Relaxed structures: Ba2SeH2

In Ba2SeH2, a fraction x of the Se atoms was replaced by S. Every composition used one cell of 10 atoms with 2 of these sites, and the atoms and the lattice relaxed.

Ba2SeH2 (I4/mmm), relaxed in LDA (GPAW):
{"group": "I4/mmm", "cell": {"a": 4.096, "c": 13.475}, "sites": [["Ba", "4e", 0, 0, 0.3674], ["H", "4d", 0, 0.5, 0.25], ["Se", "2a", 0, 0, 0]]}

Ba2SeH2 (I4/mmm), relaxed in vdW-DF3-opt2 (Quantum ESPRESSO):
{"group": "I4/mmm", "cell": {"a": 4.169, "c": 13.713}, "sites": [["Ba", "4e", 0, 0, 0.3662], ["H", "4d", 0, 0.5, 0.25], ["Se", "2a", 0, 0, 0]]}

Ba2SeH2 (I4/mmm), relaxed in B1WC (VASP):
{"group": "I4/mmm", "cell": {"a": 4.126, "c": 13.604}, "sites": [["Ba", "4e", 0, 0, 0.3666], ["H", "4d", 0, 0.5, 0.25], ["Se", "2a", 0, 0, 0]]}

Ba2SeH2 (I4/mmm), relaxed in optB88-vdW (CP2K):
{"group": "I4/mmm", "cell": {"a": 4.228, "c": 13.934}, "sites": [["Ba", "4e", 0, 0, 0.3647], ["H", "4d", 0, 0.5, 0.25], ["Se", "2a", 0, 0, 0]]}

Ba4SeSH4 (Cmmm), relaxed in PBEsol (our DFT code):
{"group": "Cmmm", "cell": {"a": 5.757, "b": 13.571, "c": 5.76}, "sites": [["Ba", "4i", 0, 0.3687, 0], ["Ba", "4j", 0, 0.1315, 0.5], ["H", "8m", 0.25, 0.25, 0.2498], ["S", "2a", 0, 0, 0], ["Se", "2c", 0, 0.5, 0.5]]}

Ba4SeSH4 (Cmmm), relaxed in r2SCAN (our DFT code):
{"group": "Cmmm", "cell": {"a": 5.859, "b": 13.777, "c": 5.859}, "sites": [["Ba", "4i", 0, 0.3678, 0], ["Ba", "4j", 0, 0.1323, 0.5], ["H", "8m", 0.25, 0.25, 0.2498], ["S", "2a", 0, 0, 0], ["Se", "2c", 0, 0.5, 0.5]]}

Ba4SeSH4 (Cmmm), relaxed in LDA (GPAW):
{"group": "Cmmm", "cell": {"a": 5.715, "b": 13.458, "c": 5.716}, "sites": [["Ba", "4i", 0, 0.3694, 0], ["Ba", "4j", 0, 0.1308, 0.5], ["H", "8m", 0.25, 0.25, 0.2497], ["S", "2a", 0, 0, 0], ["Se", "2c", 0, 0.5, 0.5]]}

Ba4SeSH4 (Cmmm), relaxed in vdW-DF3-opt2 (Quantum ESPRESSO):
{"group": "Cmmm", "cell": {"a": 5.816, "b": 13.685, "c": 5.817}, "sites": [["Ba", "4i", 0, 0.3682, 0], ["Ba", "4j", 0, 0.1319, 0.5], ["H", "8m", 0.25, 0.25, 0.2497], ["S", "2a", 0, 0, 0], ["Se", "2c", 0, 0.5, 0.5]]}

Ba4SeSH4 (Cmmm), relaxed in B1WC (VASP):
{"group": "Cmmm", "cell": {"a": 5.756, "b": 13.576, "c": 5.759}, "sites": [["Ba", "4i", 0, 0.3686, 0], ["Ba", "4j", 0, 0.1316, 0.5], ["H", "8m", 0.25, 0.25, 0.2498], ["S", "2a", 0, 0, 0], ["Se", "2c", 0, 0.5, 0.5]]}

Ba4SeSH4 (Cmmm), relaxed in optB88-vdW (CP2K):
{"group": "Cmmm", "cell": {"a": 5.897, "b": 13.899, "c": 5.897}, "sites": [["Ba", "4i", 0, 0.3668, 0], ["Ba", "4j", 0, 0.1333, 0.5], ["H", "8m", 0.25, 0.25, 0.2499], ["S", "2a", 0, 0, 0], ["Se", "2c", 0, 0.5, 0.5]]}

Ba2SH2 (I4/mmm), relaxed in HSE06 (our DFT code):
{"group": "I4/mmm", "cell": {"a": 4.072, "c": 13.741}, "sites": [["Ba", "4e", 0, 0, 0.3694], ["H", "4d", 0, 0.5, 0.25], ["S", "2a", 0, 0, 0]]}

Ba2SH2 (started in I4/mmm), relaxed in vdW-DF3-opt2 (Quantum ESPRESSO):
{"group": "Fmmm", "cell": {"a": 5.731, "b": 5.732, "c": 13.65}, "sites": [["Ba", "8i", 0, 0, 0.3702], ["H", "8f", 0.25, 0.25, 0.25], ["S", "4a", 0, 0, 0]]}

Ba2SH2 (started in I4/mmm), relaxed in B1WC (VASP):
{"group": "Fmmm", "cell": {"a": 5.67, "b": 5.673, "c": 13.541}, "sites": [["Ba", "8i", 0, 0, 0.3705], ["H", "8f", 0.25, 0.25, 0.25], ["S", "4a", 0, 0, 0]]}

Ba2SH2 (started in I4/mmm), relaxed in optB88-vdW (CP2K):
{"group": "Fmmm", "cell": {"a": 5.809, "b": 5.81, "c": 13.853}, "sites": [["Ba", "8i", 0, 0, 0.3689], ["H", "8f", 0.25, 0.25, 0.25], ["S", "4a", 0, 0, 0]]}
